Relaxed crystal structures

Pt3Pb (Pm-3m), relaxed in PBE:
{"group": "Pm-3m", "cell": {"a": 4.13}, "sites": [["Pt", "3c", 0, 0.5, 0.5], ["Pb", "1a", 0, 0, 0]]}

IrPb (P63/mmc), relaxed in PBE:
{"group": "P6_3/mmc", "cell": {"a": 4.204, "c": 5.66}, "sites": [["Ir", "2a", 0, 0, 0], ["Pb", "2c", "1/3", "2/3", 0.25]]}

Nb3Pb (Pm-3n), relaxed in PBE:
{"group": "Pm-3n", "cell": {"a": 5.371}, "sites": [["Nb", "6c", 0.25, 0, 0.5], ["Pb", "2a", 0, 0, 0]]}

RhPb (P6/mmm), relaxed in PBE:
{"group": "P6/mmm", "cell": {"a": 5.754, "c": 4.513}, "sites": [["Rh", "3f", 0.5, 0, 0], ["Pb", "1a", 0, 0, 0], ["Pb", "2d", "1/3", "2/3", 0.5]]}

Pt8Pb (I4/mmm), relaxed in PBE:
{"group": "I4/mmm", "cell": {"a": 8.543, "c": 4.06}, "sites": [["Pb", "2a", 0, 0, 0], ["Pt", "8h", 0.33, 0.33, 0], ["Pt", "8i", 0.3361, 0, 0]]}

Ru4Pt5Pb (Cmmm), relaxed in PBE:
{"group": "Cmmm", "cell": {"a": 3.909, "b": 20.493, "c": 3.925}, "sites": [["Pb", "2a", 0, 0, 0], ["Pt", "2c", 0.5, 0, 0.5], ["Pt", "4i", 0, 0.3887, 0], ["Pt", "4j", 0, 0.1116, 0.5], ["Ru", "4i", 0, 0.2087, 0], ["Ru", "4j", 0, 0.2934, 0.5]]}

Re4Pt5Pb (Cmmm), relaxed in PBE:
{"group": "Cmmm", "cell": {"a": 3.951, "b": 20.702, "c": 3.96}, "sites": [["Pb", "2a", 0, 0, 0], ["Pt", "2c", 0.5, 0, 0.5], ["Pt", "4i", 0, 0.3891, 0], ["Pt", "4j", 0, 0.1118, 0.5], ["Re", "4i", 0, 0.209, 0], ["Re", "4j", 0, 0.2969, 0.5]]}

Os4Pt5Pb (Cmmm), relaxed in PBE:
{"group": "Cmmm", "cell": {"a": 3.925, "b": 20.666, "c": 3.933}, "sites": [["Pb", "2a", 0, 0, 0], ["Pt", "2c", 0.5, 0, 0.5], ["Pt", "4i", 0, 0.389, 0], ["Pt", "4j", 0, 0.1113, 0.5], ["Os", "4i", 0, 0.2088, 0], ["Os", "4j", 0, 0.2936, 0.5]]}

RePt8Pb (P4/m), relaxed in PBE:
{"group": "P4/m", "cell": {"a": 6.373, "c": 4.018}, "sites": [["Pb", "1a", 0, 0, 0], ["Re", "1d", 0.5, 0.5, 0.5], ["Pt", "4j", 0.2075, 0.4132, 0], ["Pt", "4k", 0.6936, 0.8862, 0.5]]}

Ir4PbB4 (P42/n), relaxed in PBE:
{"group": "P4_2/n", "origin": 2, "cell": {"a": 7.773, "c": 3.938}, "sites": [["Pb", "2b", 0.25, 0.25, 0.75], ["Ir", "8g", 0.5881, 0.1445, 0.1346], ["B", "8g", 0.5298, 0.4094, 0.1383]]}

Os4PbB4 (P42/n), relaxed in PBE:
{"group": "P4_2/n", "origin": 2, "cell": {"a": 7.635, "c": 4.013}, "sites": [["Pb", "2b", 0.25, 0.25, 0.75], ["Os", "8g", 0.5977, 0.1473, 0.1229], ["B", "8g", 0.5367, 0.4172, 0.1322]]}

RhIr3PbB4 (P-1), relaxed in PBE:
{"group": "P-1", "cell": {"a": 7.703, "b": 7.746, "c": 3.961, "alpha": 90.01, "beta": 90.08, "gamma": 89.75}, "sites": [["Pb", "2i", 0.253, 0.2456, 0.766], ["Rh", "2i", 0.588, 0.1433, 0.1337], ["Ir", "2i", 0.9114, 0.3558, 0.1359], ["Ir", "2i", 0.8546, 0.0898, 0.632], ["Ir", "2i", 0.6432, 0.4095, 0.6339], ["B", "2i", 0.535, 0.4128, 0.1385], ["B", "2i", 0.9664, 0.0894, 0.1377], ["B", "2i", 0.5907, 0.0318, 0.6365], ["B", "2i", 0.9097, 0.4688, 0.638]]}

Ir5Pt4Pb (P4/mmm), relaxed in PBE:
{"group": "P4/mmm", "cell": {"a": 3.937, "c": 20.445}, "sites": [["Pt", "2f", 0, 0.5, 0], ["Pb", "2g", 0, 0, 0.1091], ["Pt", "2h", 0.5, 0.5, 0.1059], ["Pt", "4i", 0, 0.5, 0.2182], ["Ir", "2g", 0, 0, 0.3167], ["Ir", "2h", 0.5, 0.5, 0.3136], ["Ir", "4i", 0, 0.5, 0.4055], ["Ir", "1b", 0, 0, 0.5], ["Ir", "1d", 0.5, 0.5, 0.5]]}
